Relaxed point defects in Li2O (Pnma)

Each is one defect in a periodic cell, named by the atoms that it adds and removes. Nearby atoms may have rearranged, and its site needn't be the most stable one. Unless it was free, the lattice is the bulk crystal's, which may come from another functional.

Sn in place of one O atom (Li64O31Sn, atomic moments summing to 1.4 μB), loosely relaxed in r2SCAN:
96
Lattice="5.0542 -6.1787 5.8127 -5.0542 -6.1787 5.8127 5.0542 -6.1787 -5.8127" pbc="T T T"
Li 4.292 -6.963 -3.392
Li 5.833 -8.472 -2.48
O 3.66 -5.408 -2.474
O 3.845 -8.476 -2.245
Li 2.487 -10.075 -1.961
Li 7.478 -10.009 -1.922
Li 2.42 -6.823 -1.931
Li 2.42 -3.994 -1.93
Li 5.003 -10.028 -0.928
Li 4.815 -7.397 -0.923
O 1.315 -11.587 -0.625
O 6.348 -11.586 -0.58
O 1.27 -8.482 -0.592
O 1.275 -5.408 -0.589
O 1.271 -2.334 -0.591
Li 3.272 -11.586 -0.506
Li 8.283 -11.586 -0.534
O 6.323 -8.606 -0.541
Li 3.413 -5.408 -0.465
Li 3.138 -8.543 -0.431
Li 1.8 -10.055 0.395
Li 6.891 -10.06 0.464
Li 1.784 -6.929 0.484
Li 1.784 -3.886 0.484
O 3.761 -10.073 0.568
O 3.688 -7.042 0.652
Li -0.018 -11.587 0.756
Li 5.111 -11.587 0.907
Li 0.081 -8.595 0.926
Li 0.081 -2.219 0.926
Li 5.116 -8.564 0.987
Li 0.167 -5.408 1.103
Li 2.691 -11.584 1.794
Li 7.595 -11.587 1.887
Li 2.592 -8.439 1.9
O 1.198 -13.216 2.126
O 1.2 -9.957 2.127
Li 2.531 -5.407 2.064
Li 7.622 -14.568 2.159
O 6.296 -13.135 2.312
O 6.296 -10.037 2.313
Li 4.384 -13.122 2.41
Li 4.384 -10.051 2.411
Li -0.762 -10.032 2.42
O 1.251 -6.915 2.369
O 1.251 -3.9 2.37
Li -0.697 -6.985 2.469
Li 4.327 -7.043 2.502
Li -0.697 -3.83 2.469
Li 0.586 -11.587 2.88
Li 0.779 -8.521 3.332
Li 5.762 -14.627 3.408
O 3.883 -11.587 3.369
Li 5.768 -11.586 3.35
Li 5.762 -8.546 3.409
Li 0.694 -5.408 3.421
O 3.871 -5.408 3.431
O 3.791 -14.626 3.48
O 3.791 -8.547 3.48
O -1.244 -5.408 3.467
Li 2.55 -13.088 3.585
Li 2.549 -10.084 3.588
O -1.209 -8.519 3.567
Li 2.426 -6.985 3.889
Li -2.567 -6.919 3.853
Li 5.008 -16.195 4.819
Li 5.008 -6.978 4.819
Li 5.048 -13.211 4.929
Li 5.05 -9.962 4.93
Li -0.239 -9.598 4.89
Li -0.05 -6.968 4.884
Sn 1.234 -11.587 5.159
Li 3.238 -14.642 5.328
Li 3.24 -8.531 5.329
O 1.27 -8.39 5.271
Li 3.645 -11.586 5.399
Li -1.915 -8.451 5.381
Li -3.252 -6.94 6.208
O 3.759 -16.238 6.323
Li 1.837 -6.934 6.276
O 3.758 -6.933 6.322
O -1.292 -6.921 6.379
Li 1.943 -13.393 6.535
O 3.881 -13.196 6.452
O -1.365 -9.953 6.466
O 3.881 -9.978 6.453
Li 1.944 -9.781 6.535
Li 0.063 -8.431 6.801
Li -0.21 -11.584 7.126
Li 2.548 -11.587 7.727
Li -2.463 -8.555 7.714
Li 2.567 -14.783 7.974
O 1.241 -13.228 8.276
Li -0.729 -9.951 8.316
O 1.24 -9.945 8.276
Li 0.762 -11.587 9.201

Sn in place of one O atom (Li64O31Sn, charge +2), loosely relaxed in r2SCAN:
96
Lattice="5.0542 -6.1787 5.8127 -5.0542 -6.1787 5.8127 5.0542 -6.1787 -5.8127" pbc="T T T"
Li 4.521 -6.817 -3.258
Li 5.832 -8.465 -2.41
O 3.88 -8.406 -2.287
O 3.953 -5.352 -2.182
Li 7.42 -10.172 -1.92
Li 2.374 -10.081 -1.879
Li 2.352 -3.98 -1.874
Li 2.406 -6.968 -1.818
Li 4.993 -9.961 -0.964
Li 4.859 -7.028 -0.942
O 1.315 -11.623 -0.561
O 6.345 -11.643 -0.644
O 1.34 -8.522 -0.611
O 1.163 -5.413 -0.608
O 1.188 -2.323 -0.553
Li 3.259 -11.6 -0.549
O 6.305 -8.463 -0.544
Li 8.304 -11.607 -0.426
Li 3.238 -8.523 -0.446
Li 3.249 -5.426 -0.337
Li 1.89 -10.064 0.422
O 3.82 -10.078 0.52
Li 6.821 -10.061 0.47
Li 1.705 -6.946 0.46
Li 1.669 -3.889 0.478
O 3.684 -6.978 0.642
Li 5.056 -11.631 0.822
Li 0.09 -11.444 0.842
Li 0.144 -8.664 0.949
Li 5.079 -8.397 0.923
Li 0.06 -5.482 1.112
Li 0.127 -2.223 1.065
Li 2.81 -11.812 1.693
Li 2.582 -8.34 1.892
Li 7.998 -14.062 2.047
Li 7.707 -11.561 1.952
Li 2.549 -5.383 1.959
O 1.175 -9.944 2.109
O 6.409 -13.205 2.321
O 1.308 -13.149 2.279
Li 4.545 -10.067 2.287
O 6.404 -10.08 2.349
O 1.182 -6.932 2.34
O 1.136 -3.866 2.335
Li 4.487 -13.219 2.352
Li -0.745 -10.019 2.449
Li -0.774 -7.022 2.393
Li 4.293 -7.01 2.513
Li -0.809 -3.838 2.482
O 3.99 -11.645 3.148
Li 0.846 -11.486 3.052
Li 2.757 -10.142 3.215
Li 5.849 -14.709 3.334
Li 5.818 -11.643 3.295
Li 0.809 -8.57 3.378
Li 5.8 -8.51 3.354
O -1.293 -5.437 3.439
Li 0.603 -5.409 3.368
O 3.848 -14.65 3.515
O 3.823 -8.57 3.466
O 3.75 -5.446 3.499
O -1.244 -8.516 3.575
Li 2.664 -13.084 3.677
Li -2.615 -6.928 3.826
Li 2.38 -6.741 3.815
Li -0.502 -9.909 4.745
Li -0.223 -7.021 4.73
Li 5.015 -16.186 4.783
Li 4.986 -13.534 4.836
Li 4.913 -9.759 4.828
Li 4.952 -7.037 4.943
Li 4.176 -11.685 5.052
Li 3.173 -14.704 5.336
Li 3.125 -8.534 5.252
Sn 1.795 -10.936 5.367
O 1.19 -8.709 5.38
Li -2.006 -8.474 5.364
Li -3.286 -6.963 6.244
O 3.794 -13.136 6.292
O -1.29 -6.981 6.327
Li 1.699 -6.969 6.256
O 3.733 -16.236 6.392
Li 1.893 -13.281 6.442
O 3.588 -10.085 6.354
O -1.462 -10.019 6.466
O 3.749 -6.97 6.456
Li -0.221 -8.59 6.637
Li 0.006 -11.56 7.138
Li 1.843 -9.382 7.096
Li -2.488 -8.581 7.801
Li 2.591 -14.837 7.87
Li 2.404 -11.589 7.887
O 1.199 -13.195 8.193
O 1.067 -10.165 8.44
Li -0.797 -10.031 8.382
Li 0.631 -11.69 9.33

Sn in place of one O atom (Li64O31Sn, charge +4), loosely relaxed in r2SCAN:
96
Lattice="5.0542 -6.1787 5.8127 -5.0542 -6.1787 5.8127 5.0542 -6.1787 -5.8127" pbc="T T T"
Li 4.226 -7.062 -3.408
Li 5.82 -8.554 -2.428
O 3.877 -5.413 -2.364
O 3.831 -8.515 -2.226
Li 7.569 -9.977 -1.969
Li 2.449 -10.174 -1.901
Li 2.414 -6.995 -1.861
Li 2.4 -3.816 -1.848
Li 4.94 -10.126 -0.869
Li 4.777 -7.51 -0.878
O 1.362 -11.581 -0.571
O 6.377 -8.49 -0.565
O 1.341 -5.409 -0.57
O 6.225 -11.591 -0.489
O 1.291 -8.437 -0.513
O 1.288 -2.383 -0.519
Li 3.262 -11.59 -0.365
Li 7.98 -11.585 -0.42
Li 3.135 -8.611 -0.389
Li 3.301 -5.408 -0.437
Li 1.728 -10.058 0.518
Li 6.845 -10.015 0.523
Li 1.888 -6.908 0.491
Li 1.886 -3.909 0.495
O 3.809 -6.981 0.622
O 3.721 -10.041 0.723
Li 5.134 -11.595 1.021
Li 5.147 -8.533 1.046
Li 0.141 -8.265 1.024
Li 0.134 -2.556 1.017
Li 0.198 -5.411 1.07
Li 0.074 -11.566 1.267
Li 2.814 -11.596 1.896
Li 2.767 -8.425 1.895
Li 7.599 -11.585 2.007
Li 2.569 -5.407 2.069
O 1.253 -6.967 2.319
O 1.25 -3.853 2.319
O 6.351 -13.141 2.369
O 6.352 -10.036 2.37
Li -0.839 -9.934 2.419
Li 4.423 -13.133 2.514
O 1.207 -13.041 2.472
O 1.203 -10.137 2.469
Li 4.425 -10.045 2.508
Li -0.72 -6.922 2.55
Li 4.392 -6.938 2.508
Li -0.724 -3.897 2.546
Li 5.85 -14.668 3.372
Li 5.812 -11.589 3.422
Li 5.851 -8.509 3.362
Li 0.769 -8.446 3.387
Li 0.743 -5.409 3.445
O 3.902 -14.711 3.544
O 3.902 -8.465 3.539
O 3.796 -11.588 3.556
O -1.223 -8.48 3.591
O -1.22 -5.409 3.578
O 3.803 -5.409 3.552
Li 2.693 -13.357 3.849
Li 2.703 -9.827 3.837
Li 2.515 -7.016 3.846
Sn 0.848 -11.589 3.894
Li -2.604 -6.826 3.912
Li 4.96 -15.796 4.866
Li 5.073 -13.137 4.946
Li 5.07 -10.047 4.943
Li -0.278 -9.488 4.938
Li 4.95 -7.402 4.857
Li -0.112 -6.881 4.945
Li 4.657 -17.783 5.203
O 1.32 -8.507 5.251
Li 3.508 -11.59 5.414
Li -1.92 -8.385 5.428
Li 3.242 -14.698 5.487
Li 3.234 -8.486 5.482
O 3.831 -16.305 6.346
Li 1.796 -6.982 6.336
Li -3.344 -6.935 6.328
O 3.835 -6.879 6.338
Li 1.818 -13.221 6.358
O -1.247 -10.016 6.436
Li 1.82 -9.957 6.36
O 3.741 -13.124 6.457
O 3.742 -10.055 6.453
O -1.338 -6.957 6.54
Li -0.077 -11.586 6.866
Li 0.097 -8.465 6.866
Li -2.292 -8.56 7.71
Li 2.678 -11.591 7.807
Li 2.587 -14.571 7.912
Li 2.583 -8.599 7.916
O 1.262 -13.111 8.151
O 1.262 -10.063 8.152
Li -0.664 -10.056 8.323
Li 0.767 -11.587 9.171

Sn in place of one O atom (Li64O31Sn, charge +1, atomic moments summing to 0.7 μB), loosely relaxed in r2SCAN:
96
Lattice="5.0542 -6.1787 5.8127 -5.0542 -6.1787 5.8127 5.0542 -6.1787 -5.8127" pbc="T T T"
Li 4.396 -6.993 -3.319
Li 5.836 -8.527 -2.455
O 3.814 -8.505 -2.248
O 4.093 -5.432 -2.216
Li 2.456 -10.108 -2.034
Li 7.413 -10.092 -1.905
Li 2.408 -6.972 -1.794
Li 2.388 -3.809 -1.786
Li 5.006 -10.071 -0.919
Li 4.733 -7.5 -0.886
O 1.31 -11.582 -0.611
O 6.35 -11.583 -0.608
O 1.245 -8.491 -0.601
O 1.34 -5.408 -0.575
O 1.25 -2.33 -0.62
Li 3.271 -11.588 -0.539
Li 8.247 -11.585 -0.505
O 6.285 -8.635 -0.523
Li 3.102 -8.633 -0.403
Li 3.374 -5.405 -0.291
Li 1.786 -10.075 0.406
Li 6.876 -10.081 0.503
Li 1.759 -6.952 0.493
Li 1.752 -3.863 0.497
Li -0.103 -11.59 0.632
O 3.799 -10.114 0.597
O 3.635 -7.128 0.654
Li 5.173 -11.59 0.915
Li 0.113 -2.226 0.945
Li 0.117 -8.592 0.968
Li 5.056 -8.559 0.983
Li 0.1 -5.411 1.008
Li 3.01 -11.576 1.672
Li 2.595 -8.409 1.924
Li 7.719 -11.574 2.025
Li 2.496 -5.395 2.042
O 1.234 -13.335 2.117
O 1.246 -9.871 2.135
O 6.394 -13.113 2.375
O 6.399 -10.053 2.377
Li 4.48 -10.033 2.441
O 1.209 -6.916 2.352
O 1.198 -3.915 2.355
Li -0.726 -3.849 2.444
Li 4.468 -13.123 2.456
Li -0.644 -10.024 2.527
Li -0.716 -6.981 2.455
Li 4.289 -6.998 2.468
Li 0.899 -11.609 2.553
Li 5.818 -14.671 3.372
O 3.96 -11.573 3.355
Li 5.836 -11.584 3.401
Li 0.799 -8.484 3.377
Li 5.814 -8.488 3.351
Li 0.643 -5.417 3.378
O 3.829 -14.622 3.521
Li 2.579 -13.099 3.529
Li 2.605 -10.085 3.524
O 3.828 -8.524 3.504
O -1.274 -5.415 3.454
O 3.803 -5.404 3.473
O -1.227 -8.506 3.581
Li -2.594 -6.902 3.783
Li 2.403 -6.909 3.876
Li 4.945 -16.099 4.825
Li 4.928 -7.082 4.8
Li 4.985 -13.249 4.893
Sn 0.942 -11.602 4.902
Li 4.984 -9.938 4.878
Li -0.04 -6.931 4.903
Li -0.313 -9.483 4.983
Li 3.18 -14.643 5.335
Li 3.512 -11.596 5.254
Li 3.178 -8.531 5.331
O 1.238 -8.361 5.309
Li -1.946 -8.364 5.431
Li -3.274 -6.919 6.211
Li 1.833 -6.906 6.313
O 3.754 -16.237 6.414
Li 1.8 -13.358 6.433
O 3.733 -13.123 6.415
O 3.733 -10.059 6.4
Li 1.811 -9.814 6.444
O -1.256 -6.877 6.415
O 3.757 -6.941 6.397
O -1.425 -9.87 6.509
Li 0.027 -8.417 6.84
Li 0.04 -11.493 7.214
Li 2.633 -11.607 7.69
Li -2.462 -8.586 7.745
Li 2.671 -14.825 7.852
Li 2.649 -8.355 7.857
O 1.193 -13.132 8.184
O 1.177 -10.026 8.192
Li -0.792 -9.963 8.338
Li 0.704 -11.589 9.262

Sn in place of one O atom (Li64O31Sn, charge +3, atomic moments summing to 0.7 μB), loosely relaxed in r2SCAN:
96
Lattice="5.0542 -6.1787 5.8127 -5.0542 -6.1787 5.8127 5.0542 -6.1787 -5.8127" pbc="T T T"
Li 4.58 -6.815 -3.267
Li 5.829 -8.501 -2.434
O 3.875 -8.42 -2.295
O 3.948 -5.361 -2.213
Li 7.457 -10.149 -1.96
Li 2.365 -10.081 -1.906
Li 2.328 -3.953 -1.87
Li 2.298 -6.988 -1.754
Li 4.978 -9.974 -0.96
Li 4.818 -7.087 -0.995
O 1.281 -11.615 -0.582
O 6.343 -11.646 -0.649
O 1.333 -8.548 -0.632
O 6.318 -8.457 -0.575
O 1.191 -5.433 -0.604
O 1.198 -2.324 -0.57
Li 3.219 -11.591 -0.528
Li 8.292 -11.61 -0.425
Li 3.235 -8.552 -0.444
Li 3.225 -5.442 -0.382
Li 1.871 -10.072 0.444
O 3.809 -10.091 0.544
Li 6.799 -10.067 0.462
Li 1.702 -6.969 0.453
Li 1.704 -3.885 0.453
O 3.701 -6.978 0.621
Li 5.052 -11.637 0.791
Li 0.067 -11.461 0.859
Li 5.107 -8.383 0.925
Li 0.123 -8.644 0.951
Li 0.12 -2.27 1.037
Li 0.197 -5.485 1.179
Li 2.784 -11.836 1.769
Li 2.601 -8.311 1.884
Li 2.565 -5.395 1.942
Li 7.714 -11.48 1.975
Li 8.018 -13.838 2.155
O 1.178 -9.946 2.162
O 6.352 -13.214 2.325
O 1.332 -13.142 2.315
Li 4.53 -10.071 2.292
O 1.2 -6.915 2.33
O 1.137 -3.878 2.293
Li 4.437 -13.21 2.394
O 6.375 -10.079 2.36
Li -0.732 -10.008 2.448
Li -0.765 -7.022 2.392
Li 4.301 -7.01 2.519
Li -0.813 -3.841 2.481
Li 0.829 -11.49 3.101
Li 2.749 -10.07 3.186
Li 5.82 -14.76 3.307
O 3.884 -11.629 3.315
Li 5.778 -11.645 3.319
Li 5.795 -8.488 3.337
Li 0.798 -8.526 3.376
Li 0.621 -5.397 3.382
O 3.849 -14.696 3.517
O 3.824 -8.557 3.455
O -1.286 -5.441 3.458
O 3.771 -5.438 3.484
O -1.235 -8.502 3.578
Li 2.621 -13.18 3.77
Li -2.623 -6.944 3.816
Li 2.393 -6.732 3.805
Li -0.539 -9.923 4.694
Li -0.265 -6.963 4.72
Li 4.979 -16.233 4.826
Li 4.953 -13.58 4.816
Li 4.933 -9.799 4.767
Li 4.991 -6.982 4.943
Li 4.22 -11.723 5.191
Li 3.213 -8.452 5.254
Li 3.183 -14.756 5.363
Sn 1.814 -10.802 5.399
O 1.257 -8.715 5.399
Li -1.984 -8.463 5.368
O 3.816 -13.19 6.321
O 3.607 -10.106 6.308
Li -3.289 -6.958 6.253
Li 1.695 -6.945 6.257
O 3.72 -16.26 6.418
Li 1.924 -13.286 6.392
O -1.411 -10.048 6.421
O -1.295 -6.974 6.359
O 3.759 -6.983 6.464
Li -0.18 -8.593 6.644
Li -0.073 -11.626 7.059
Li 2.005 -9.149 7.178
Li -2.476 -8.563 7.789
Li 2.597 -14.825 7.856
Li 2.456 -11.618 7.887
O 1.205 -13.179 8.134
O 1.119 -10.189 8.275
Li -0.774 -10.051 8.332
Li 0.647 -11.67 9.267

Ge in place of one O atom (GeLi64O31, atomic moments summing to 1.3 μB), loosely relaxed in r2SCAN:
96
Lattice="5.0542 -6.1787 5.8127 -5.0542 -6.1787 5.8127 5.0542 -6.1787 -5.8127" pbc="T T T"
Li 4.292 -6.964 -3.397
Li 5.822 -8.492 -2.485
O 3.681 -5.408 -2.456
O 3.843 -8.48 -2.263
Li 2.48 -10.076 -1.971
Li 7.492 -10.021 -1.938
Li 2.42 -6.83 -1.935
Li 2.421 -3.986 -1.935
Li 4.85 -7.32 -0.952
Li 4.998 -10.023 -0.932
O 1.309 -11.587 -0.614
O 6.343 -11.586 -0.58
O 6.329 -8.575 -0.558
O 1.275 -8.488 -0.592
O 1.286 -5.408 -0.596
O 1.275 -2.328 -0.592
Li 3.264 -11.586 -0.491
Li 8.283 -11.586 -0.513
Li 3.436 -5.407 -0.461
Li 3.161 -8.532 -0.446
Li 1.799 -10.053 0.41
Li 6.878 -10.052 0.459
Li 1.806 -6.932 0.468
Li 1.807 -3.885 0.469
O 3.755 -10.064 0.571
O 3.723 -7.022 0.634
Li 0.004 -11.586 0.801
Li 5.101 -11.587 0.909
Li 0.082 -8.571 0.93
Li 0.082 -2.244 0.931
Li 5.106 -8.551 0.968
Li 0.17 -5.408 1.07
Li 2.634 -11.585 1.85
Li 7.595 -11.588 1.899
Li 2.595 -8.46 1.909
Li 2.563 -5.408 2.03
Li 7.627 -14.581 2.116
O 1.199 -13.196 2.167
O 1.199 -9.978 2.167
O 6.289 -13.133 2.314
O 6.289 -10.039 2.315
O 1.256 -6.917 2.346
O 1.255 -3.899 2.347
Li 4.362 -13.122 2.421
Li 4.362 -10.052 2.423
Li -0.763 -10.031 2.415
Li -0.703 -6.972 2.457
Li 4.322 -7.022 2.493
Li -0.703 -3.843 2.458
Li 0.573 -11.586 2.994
Li 0.768 -8.502 3.327
Li 5.765 -14.642 3.394
O 3.844 -11.588 3.412
Li 5.749 -11.587 3.354
Li 5.765 -8.531 3.395
Li 0.702 -5.408 3.409
O 3.795 -14.64 3.479
O -1.212 -8.514 3.549
O 3.794 -8.535 3.48
O -1.244 -5.408 3.474
O 3.852 -5.409 3.451
Li 2.511 -13.102 3.658
Li 2.511 -10.071 3.66
Li -2.576 -6.917 3.842
Li 2.437 -6.975 3.875
Li 4.997 -16.201 4.835
Li 4.997 -6.973 4.836
Li 5.041 -13.199 4.92
Li 5.041 -9.974 4.922
Li -0.205 -9.675 4.86
Li -0.057 -6.972 4.88
Ge 1.28 -11.586 5.169
Li 3.241 -14.656 5.331
Li 3.242 -8.518 5.332
O 1.275 -8.421 5.254
Li 3.573 -11.587 5.409
Li -1.893 -8.463 5.367
Li -3.254 -6.942 6.223
O 3.755 -16.236 6.343
Li 1.823 -6.943 6.271
O 3.754 -6.937 6.343
O 3.856 -13.188 6.439
O -1.331 -9.973 6.447
O 3.855 -9.987 6.44
O -1.298 -6.931 6.382
Li 1.914 -13.341 6.48
Li 1.913 -9.833 6.481
Li 0.051 -8.445 6.78
Li -0.077 -11.591 7.087
Li 2.552 -11.587 7.719
Li -2.459 -8.536 7.722
Li 2.572 -14.769 7.93
O 1.233 -13.196 8.24
O 1.234 -9.977 8.241
Li -0.731 -9.974 8.303
Li 0.746 -11.587 9.215

Ge in place of one O atom (GeLi64O31, charge +2, atomic moments summing to 1.3 μB), loosely relaxed in r2SCAN:
96
Lattice="5.0542 -6.1787 5.8127 -5.0542 -6.1787 5.8127 5.0542 -6.1787 -5.8127" pbc="T T T"
Li 4.288 -7 -3.438
Li 5.832 -8.447 -2.452
O 3.802 -5.478 -2.33
O 3.849 -8.521 -2.245
Li 7.6 -10.148 -2.068
Li 2.4 -10.022 -1.912
Li 2.323 -6.896 -1.91
Li 2.371 -4.035 -1.859
Li 4.483 -7.113 -1.172
Li 4.755 -10.23 -1.07
O 1.264 -11.581 -0.595
O 6.333 -11.51 -0.611
O 1.282 -8.519 -0.61
O 1.294 -5.407 -0.618
O 1.282 -2.336 -0.585
Li 3.18 -11.637 -0.49
Li 8.269 -11.566 -0.485
Li 3.17 -8.568 -0.386
Li 3.284 -5.401 -0.398
Li 1.78 -10.064 0.451
O 3.758 -10.085 0.549
Li 6.816 -10.098 0.504
Li 1.763 -6.965 0.49
Li 1.79 -3.881 0.478
O 3.678 -6.975 0.633
Li 0.002 -11.639 0.809
Li 5.063 -11.59 0.863
Li 0.086 -8.534 0.949
Li 5.172 -8.159 0.906
Li 0.107 -2.276 0.945
Li 0.166 -5.409 1.039
Li 2.687 -11.551 1.838
Li 7.617 -11.653 1.974
Li 2.605 -8.468 1.963
Li 2.553 -5.478 1.999
O 1.203 -13.187 2.194
O 6.301 -13.153 2.329
O 6.326 -10.084 2.339
O 1.233 -10.028 2.264
O 1.247 -3.881 2.348
Li 4.396 -13.145 2.376
Li -0.69 -10.079 2.447
Li 4.402 -10.004 2.359
O 1.272 -6.95 2.373
Li -0.667 -6.973 2.468
Li 4.298 -7.015 2.547
Li -0.681 -3.831 2.451
Li 0.656 -11.622 3.001
Li 5.713 -11.586 3.334
Li 5.747 -14.685 3.353
O 3.829 -11.598 3.391
Li 0.777 -8.518 3.352
Li 5.794 -8.535 3.371
Li 0.732 -5.419 3.382
O 3.838 -5.404 3.438
O 3.787 -14.684 3.462
O -1.193 -8.545 3.539
O 3.827 -8.539 3.515
O -1.233 -5.405 3.504
Li 2.615 -13.166 3.562
Li 2.576 -10.058 3.711
Li -2.575 -6.974 3.796
Li 2.457 -6.984 3.885
Li -0.236 -9.829 4.805
Li -0.111 -6.996 4.826
Li 4.979 -16.201 4.871
Li 5.114 -13.199 4.883
Li 5.018 -9.909 4.886
Li 4.997 -7.001 4.85
O 1.339 -13.946 5.212
Ge 1.292 -12.003 5.25
O 1.275 -8.53 5.228
Li 3.305 -14.574 5.295
Li 3.68 -11.587 5.335
Li -1.882 -8.483 5.349
Li 3.238 -8.507 5.361
Li -3.252 -6.955 6.234
Li 1.779 -6.954 6.264
O 3.684 -16.148 6.393
O 3.999 -13.129 6.414
O -1.319 -10.013 6.418
O 3.795 -10.024 6.433
Li 1.867 -9.892 6.389
O -1.289 -6.954 6.368
O 3.727 -6.926 6.359
Li 0.021 -8.497 6.709
Li 2.266 -13.347 6.795
Li -0.193 -11.566 7.084
Li -2.459 -8.563 7.696
Li 2.638 -11.389 7.807
Li 2.573 -8.448 7.886
Li 2.683 -15.053 7.95
O 1.197 -13.184 8.209
O 1.238 -10.027 8.17
Li -0.708 -9.981 8.277
Li 0.735 -11.599 9.214

Ge in place of one O atom (GeLi64O31, charge +4), loosely relaxed in r2SCAN:
96
Lattice="5.0542 -6.1787 5.8127 -5.0542 -6.1787 5.8127 5.0542 -6.1787 -5.8127" pbc="T T T"
Li 4.231 -7.058 -3.411
Li 5.829 -8.527 -2.419
O 3.987 -5.406 -2.353
O 3.838 -8.503 -2.229
Li 7.567 -9.969 -1.968
Li 2.456 -10.157 -1.901
Li 2.401 -7.04 -1.84
Li 2.397 -3.765 -1.836
Li 4.956 -10.095 -0.857
Li 4.81 -7.402 -0.922
O 1.354 -11.58 -0.556
O 6.363 -8.485 -0.555
O 1.371 -5.403 -0.576
O 6.219 -11.584 -0.485
O 1.304 -8.425 -0.526
O 1.306 -2.38 -0.527
Li 3.265 -11.583 -0.362
Li 7.976 -11.583 -0.417
Li 3.172 -8.594 -0.389
Li 3.324 -5.402 -0.45
Li 1.735 -10.045 0.514
Li 6.85 -10.007 0.528
Li 1.898 -6.9 0.485
Li 1.901 -3.906 0.488
O 3.821 -6.97 0.618
O 3.714 -13.135 0.736
O 3.714 -10.031 0.738
Li 5.136 -11.582 1.028
Li 5.144 -8.498 1.016
Li 0.129 -8.22 0.997
Li 0.19 -5.402 1.05
Li 0.131 -2.584 0.998
Li 0.114 -11.579 1.231
Li 2.82 -11.584 1.923
Li 2.801 -8.404 1.893
Li 7.626 -11.582 2.014
Li 2.568 -5.406 2.064
O 1.254 -6.979 2.311
O 1.255 -3.829 2.312
O 6.378 -13.132 2.379
O 6.377 -10.032 2.379
Li -0.824 -9.93 2.404
Li 4.446 -13.131 2.509
O 1.184 -12.948 2.51
O 1.182 -10.217 2.509
Li 4.444 -10.035 2.51
Li 4.394 -6.93 2.515
Li -0.718 -6.921 2.553
Li -0.718 -3.889 2.554
Li 5.847 -14.666 3.355
Li 5.84 -11.582 3.417
Li 0.774 -8.46 3.391
Li 5.848 -8.499 3.352
Li 0.74 -5.404 3.447
O 3.891 -14.69 3.542
O 3.892 -8.475 3.541
O 3.799 -5.405 3.547
O 3.859 -11.583 3.554
O -1.215 -8.485 3.583
O -1.22 -5.406 3.577
Ge 0.795 -11.582 3.735
Li 2.682 -13.26 3.837
Li 2.677 -9.9 3.836
Li 2.507 -7.022 3.849
Li -2.597 -6.838 3.91
Li 4.957 -15.771 4.872
Li 5.063 -13.107 4.911
Li 5.065 -10.058 4.912
Li -0.244 -9.587 4.889
Li 4.953 -7.402 4.869
Li -0.099 -6.891 4.954
Li 4.649 -17.765 5.192
O 1.31 -8.504 5.256
Li 3.487 -11.581 5.398
Li -1.881 -8.394 5.425
Li 3.226 -14.677 5.458
Li 3.226 -8.491 5.459
O 3.835 -16.29 6.34
Li 1.796 -6.981 6.341
Li -3.323 -6.939 6.324
O 3.837 -6.878 6.338
Li 1.817 -13.213 6.351
O 3.739 -13.107 6.442
O 3.741 -10.057 6.445
O -1.23 -10.015 6.43
Li 1.819 -9.953 6.353
Li 0.089 -8.492 6.828
Li -0.073 -11.581 6.869
Li -2.259 -8.57 7.709
Li 2.684 -11.586 7.808
Li 2.592 -14.577 7.9
Li 2.591 -8.589 7.904
O 1.262 -13.106 8.149
O 1.263 -10.058 8.149
Li -0.661 -10.056 8.328
Li 0.78 -11.583 9.175

Ge in place of one O atom (GeLi64O31, charge +3, atomic moments summing to 0.7 μB), loosely relaxed in r2SCAN:
96
Lattice="5.0542 -6.1787 5.8127 -5.0542 -6.1787 5.8127 5.0542 -6.1787 -5.8127" pbc="T T T"
Li 4.416 -6.891 -3.275
Li 5.799 -8.516 -2.434
O 3.819 -8.457 -2.294
O 3.964 -5.407 -2.183
Li 7.414 -10.206 -2
Li 2.404 -9.996 -1.93
Li 2.405 -6.847 -1.865
Li 2.404 -3.967 -1.864
Li 4.914 -10.014 -1.002
Li 4.819 -7.119 -0.992
O 6.337 -11.586 -0.664
O 1.266 -8.538 -0.566
O 6.239 -8.506 -0.555
O 1.292 -5.407 -0.609
O 1.265 -2.275 -0.567
O 1.252 -11.585 -0.537
Li 3.209 -11.586 -0.536
Li 3.161 -8.52 -0.469
Li 8.307 -11.585 -0.431
Li 3.308 -5.407 -0.371
Li 6.762 -10.081 0.442
Li 1.764 -6.97 0.423
Li 1.764 -3.844 0.423
Li 1.841 -10.08 0.456
O 3.757 -10.062 0.548
O 3.727 -6.977 0.627
Li 5.039 -11.587 0.819
Li 0.07 -11.587 0.921
Li 4.921 -8.542 0.858
Li 0.246 -8.7 1.086
Li 0.245 -2.113 1.084
Li 0.315 -5.407 1.182
Li 2.71 -11.588 1.812
Li 2.608 -8.429 1.943
Li 2.629 -5.407 1.903
Li 7.795 -14.247 2.036
Li 7.694 -11.585 1.96
O 1.116 -6.935 2.241
O 1.115 -3.88 2.24
O 1.261 -13.165 2.29
O 6.347 -13.112 2.335
O 6.347 -10.058 2.335
O 1.262 -10.007 2.292
Li 4.436 -13.13 2.371
Li 4.436 -10.042 2.37
Li -0.848 -6.972 2.419
Li -0.848 -3.842 2.419
Li -0.638 -10.102 2.539
Li 4.311 -6.983 2.52
Li 5.846 -14.693 3.292
Li 0.838 -11.586 3.251
O 3.897 -11.586 3.303
Li 5.807 -11.586 3.274
Li 5.846 -8.479 3.292
Li 0.745 -8.477 3.38
O -1.296 -5.408 3.449
Li 0.601 -5.407 3.366
O 3.833 -14.654 3.502
O -1.235 -8.535 3.519
O 3.833 -8.518 3.502
O 3.736 -5.407 3.482
Li 2.645 -13.155 3.624
Li 2.647 -10.019 3.623
Li 2.36 -6.787 3.813
Li -2.65 -6.998 3.881
Li 4.899 -13.603 4.794
Li -0.235 -9.875 4.823
Li 4.899 -9.569 4.795
Li -0.14 -6.98 4.81
Li 4.983 -16.17 4.909
Li 4.981 -7.003 4.907
Li 4.524 -11.586 5.032
Li 3.088 -14.73 5.289
Li -1.893 -8.473 5.344
O 1.184 -8.488 5.259
Li 3.088 -8.444 5.289
Ge 2.295 -11.587 5.563
O 3.54 -12.945 6.104
O 3.541 -10.227 6.106
Li -3.214 -6.912 6.267
Li 1.709 -6.913 6.255
O -1.328 -10.016 6.441
O -1.298 -6.931 6.36
O 3.734 -16.171 6.477
O 3.735 -7.001 6.476
Li 1.707 -13.54 6.622
Li 1.707 -9.633 6.622
Li -0.132 -8.45 6.672
Li 0.043 -11.585 7.033
Li 2.74 -15.104 7.849
Li -2.446 -8.563 7.754
Li 2.333 -11.586 8.045
O 1.166 -13.08 8.265
O 1.166 -10.092 8.266
Li -0.743 -10.01 8.333
Li 0.603 -11.586 9.334
